Relaxed structures from a DFT study of SiCl4 adsorbed on Mo(110)

They can include metastable forms and reference structures, such as a clean host or a free molecule. Learned potentials proposed many of the starting structures, and made any amorphous part.

A slab (Cl4Mo64Si), relaxed in rev-vdW-DF2 with the first 32 atoms held:
69
Lattice="10.9074 0 0 -3.6358 10.2836 0 0 0 25" pbc="T T F"
Mo 0 0 6
Mo 2.727 0 6
Mo 5.454 0 6
Mo 8.181 0 6
Mo -0.909 2.571 6
Mo 1.818 2.571 6
Mo 4.545 2.571 6
Mo 7.272 2.571 6
Mo -1.818 5.142 6
Mo 0.909 5.142 6
Mo 3.636 5.142 6
Mo 6.363 5.142 6
Mo -2.727 7.713 6
Mo 0 7.713 6
Mo 2.727 7.713 6
Mo 5.454 7.713 6
Mo 0.909 1.285 8.226
Mo 3.636 1.285 8.226
Mo 6.363 1.285 8.226
Mo 9.089 1.285 8.226
Mo 0 3.856 8.226
Mo 2.727 3.856 8.226
Mo 5.454 3.856 8.226
Mo 8.181 3.856 8.226
Mo -0.909 6.427 8.226
Mo 1.818 6.427 8.226
Mo 4.545 6.427 8.226
Mo 7.272 6.427 8.226
Mo -1.818 8.998 8.226
Mo 0.909 8.998 8.226
Mo 3.636 8.998 8.226
Mo 6.363 8.998 8.226
Mo 2.717 0.007 10.476
Mo 5.446 0.005 10.464
Mo -0.903 2.567 10.459
Mo 1.824 2.564 10.473
Mo 4.545 2.569 10.464
Mo 7.272 2.572 10.458
Mo -1.819 5.141 10.458
Mo 0.91 5.143 10.454
Mo 3.633 5.139 10.467
Mo 6.362 5.142 10.47
Mo -2.725 7.712 10.464
Mo -0.007 7.718 10.464
Mo 2.727 7.712 10.456
Mo 5.455 7.716 10.467
Mo -3.627 10.28 10.472
Mo 4.544 10.282 10.454
Mo 0.889 1.299 12.64
Mo 6.383 1.292 12.587
Mo 9.062 1.285 12.584
Mo -0.009 3.882 12.584
Mo 2.733 3.882 12.584
Mo 5.464 3.868 12.602
Mo 8.184 3.854 12.604
Mo -0.908 6.406 12.587
Mo 1.818 6.427 12.604
Mo 4.539 6.431 12.607
Mo 7.264 6.413 12.602
Mo 0.938 8.977 12.567
Mo 3.636 8.998 12.604
Mo 6.341 8.984 12.584
Mo 3.653 1.296 12.657
Mo -1.823 8.978 12.656
Cl 3.89 1.251 15.349
Cl 0.547 1.543 15.34
Cl -1.705 8.77 15.348
Si 2.129 0.422 16.069
Cl 2.149 0.406 18.109

A slab (Cl4Mo64Si), relaxed in rev-vdW-DF2 with the first 32 atoms held:
69
Lattice="10.9074 0 0 -3.6358 10.2836 0 0 0 25" pbc="T T F"
Mo 0 0 6
Mo 2.727 0 6
Mo 5.454 0 6
Mo 8.181 0 6
Mo -0.909 2.571 6
Mo 1.818 2.571 6
Mo 4.545 2.571 6
Mo 7.272 2.571 6
Mo -1.818 5.142 6
Mo 0.909 5.142 6
Mo 3.636 5.142 6
Mo 6.363 5.142 6
Mo -2.727 7.713 6
Mo 0 7.713 6
Mo 2.727 7.713 6
Mo 5.454 7.713 6
Mo 0.909 1.285 8.226
Mo 3.636 1.285 8.226
Mo 6.363 1.285 8.226
Mo 9.089 1.285 8.226
Mo 0 3.856 8.226
Mo 2.727 3.856 8.226
Mo 5.454 3.856 8.226
Mo 8.181 3.856 8.226
Mo -0.909 6.427 8.226
Mo 1.818 6.427 8.226
Mo 4.545 6.427 8.226
Mo 7.272 6.427 8.226
Mo -1.818 8.998 8.226
Mo 0.909 8.998 8.226
Mo 3.636 8.998 8.226
Mo 6.363 8.998 8.226
Mo 0.002 0.002 10.454
Mo 8.172 0.003 10.472
Mo 1.818 2.571 10.456
Mo 4.552 2.565 10.464
Mo 7.27 2.571 10.465
Mo 9.997 2.567 10.467
Mo -1.817 5.141 10.47
Mo 0.912 5.145 10.466
Mo 3.635 5.14 10.454
Mo 6.363 5.142 10.457
Mo -2.727 7.712 10.458
Mo -0.001 7.715 10.465
Mo 2.721 7.72 10.472
Mo 5.448 7.717 10.459
Mo -0.901 10.278 10.464
Mo 1.828 10.277 10.477
Mo 0.909 1.286 12.603
Mo 3.608 1.305 12.568
Mo 9.111 1.3 12.584
Mo 0.005 3.852 12.607
Mo 2.727 3.855 12.603
Mo 5.452 3.878 12.586
Mo 8.188 3.87 12.601
Mo -0.92 6.415 12.602
Mo 1.811 6.402 12.584
Mo 4.553 6.402 12.584
Mo 7.269 6.429 12.603
Mo -1.839 8.992 12.587
Mo 3.656 8.984 12.638
Mo 6.39 8.999 12.584
Mo 6.368 1.305 12.657
Mo 0.892 8.987 12.656
Cl 4.004 8.736 15.342
Cl 6.257 1.509 15.356
Cl 0.663 9.021 15.355
Si 2.422 9.856 16.07
Cl 2.407 9.863 18.109

A slab (Cl4Mo64Si), relaxed in rev-vdW-DF2 with the first 32 atoms held:
69
Lattice="10.9074 0 0 -3.6358 10.2836 0 0 0 25" pbc="T T F"
Mo 0 0 6
Mo 2.727 0 6
Mo 5.454 0 6
Mo 8.181 0 6
Mo -0.909 2.571 6
Mo 1.818 2.571 6
Mo 4.545 2.571 6
Mo 7.272 2.571 6
Mo -1.818 5.142 6
Mo 0.909 5.142 6
Mo 3.636 5.142 6
Mo 6.363 5.142 6
Mo -2.727 7.713 6
Mo 0 7.713 6
Mo 2.727 7.713 6
Mo 5.454 7.713 6
Mo 0.909 1.285 8.226
Mo 3.636 1.285 8.226
Mo 6.363 1.285 8.226
Mo 9.089 1.285 8.226
Mo 0 3.856 8.226
Mo 2.727 3.856 8.226
Mo 5.454 3.856 8.226
Mo 8.181 3.856 8.226
Mo -0.909 6.427 8.226
Mo 1.818 6.427 8.226
Mo 4.545 6.427 8.226
Mo 7.272 6.427 8.226
Mo -1.818 8.998 8.226
Mo 0.909 8.998 8.226
Mo 3.636 8.998 8.226
Mo 6.363 8.998 8.226
Mo 0 0 10.456
Mo 2.729 0.004 10.467
Mo 5.456 0 10.465
Mo 8.173 0.006 10.464
Mo 1.817 2.569 10.454
Mo 4.553 2.568 10.472
Mo 7.262 2.578 10.477
Mo 9.991 2.576 10.464
Mo -1.817 5.14 10.465
Mo 0.91 5.143 10.458
Mo 3.641 5.138 10.459
Mo 6.368 5.135 10.472
Mo -0.001 7.713 10.47
Mo 2.726 7.712 10.458
Mo 5.455 7.715 10.454
Mo 8.178 7.71 10.467
Mo 0.908 1.285 12.603
Mo 3.614 1.271 12.584
Mo 9.117 1.266 12.568
Mo 0.021 3.862 12.587
Mo 2.7 3.855 12.584
Mo 5.433 3.871 12.638
Mo -0.898 6.44 12.601
Mo 1.821 6.426 12.603
Mo 4.537 6.453 12.584
Mo 7.278 6.453 12.584
Mo -1.823 9.002 12.607
Mo 0.901 8.985 12.602
Mo 3.637 8.977 12.587
Mo 6.363 8.999 12.603
Mo 6.359 1.265 12.657
Mo 8.198 3.867 12.656
Cl 5.086 4.121 15.342
Cl 6.469 1.064 15.357
Cl 8.429 3.829 15.354
Si 6.668 3.001 16.071
Cl 6.687 2.991 18.11

A slab (Cl4Mo64Si), relaxed in rev-vdW-DF2 with the first 32 atoms held:
69
Lattice="10.9074 0 0 -3.6358 10.2836 0 0 0 25" pbc="T T F"
Mo 0 0 6
Mo 2.727 0 6
Mo 5.454 0 6
Mo 8.181 0 6
Mo -0.909 2.571 6
Mo 1.818 2.571 6
Mo 4.545 2.571 6
Mo 7.272 2.571 6
Mo -1.818 5.142 6
Mo 0.909 5.142 6
Mo 3.636 5.142 6
Mo 6.363 5.142 6
Mo -2.727 7.713 6
Mo 0 7.713 6
Mo 2.727 7.713 6
Mo 5.454 7.713 6
Mo 0.909 1.285 8.226
Mo 3.636 1.285 8.226
Mo 6.363 1.285 8.226
Mo 9.089 1.285 8.226
Mo 0 3.856 8.226
Mo 2.727 3.856 8.226
Mo 5.454 3.856 8.226
Mo 8.181 3.856 8.226
Mo -0.909 6.427 8.226
Mo 1.818 6.427 8.226
Mo 4.545 6.427 8.226
Mo 7.272 6.427 8.226
Mo -1.818 8.998 8.226
Mo 0.909 8.998 8.226
Mo 3.636 8.998 8.226
Mo 6.363 8.998 8.226
Mo 2.727 0 10.456
Mo 5.455 0.004 10.467
Mo 8.182 0 10.465
Mo 10.9 0.005 10.464
Mo 1.81 2.576 10.464
Mo 4.544 2.569 10.454
Mo 7.28 2.568 10.472
Mo 9.989 2.578 10.476
Mo -1.812 5.135 10.472
Mo 0.91 5.14 10.464
Mo 3.637 5.142 10.458
Mo 6.368 5.138 10.459
Mo -2.726 7.714 10.454
Mo -0.003 7.71 10.467
Mo 2.726 7.713 10.47
Mo 5.453 7.712 10.458
Mo 0.937 1.266 12.567
Mo 3.636 1.285 12.603
Mo 6.341 1.271 12.585
Mo 2.748 3.862 12.586
Mo 5.427 3.855 12.584
Mo 8.162 3.869 12.64
Mo 1.829 6.439 12.601
Mo 4.548 6.425 12.603
Mo -0.902 6.452 12.584
Mo 7.263 6.452 12.584
Mo -1.817 8.998 12.603
Mo 0.904 9.002 12.607
Mo 3.628 8.984 12.601
Mo 6.364 8.976 12.586
Mo 9.084 1.266 12.657
Mo 0.017 3.868 12.656
Cl 7.817 4.114 15.348
Cl 9.203 1.056 15.353
Cl 0.254 3.825 15.353
Si 9.401 2.993 16.066
Cl 9.424 2.977 18.105
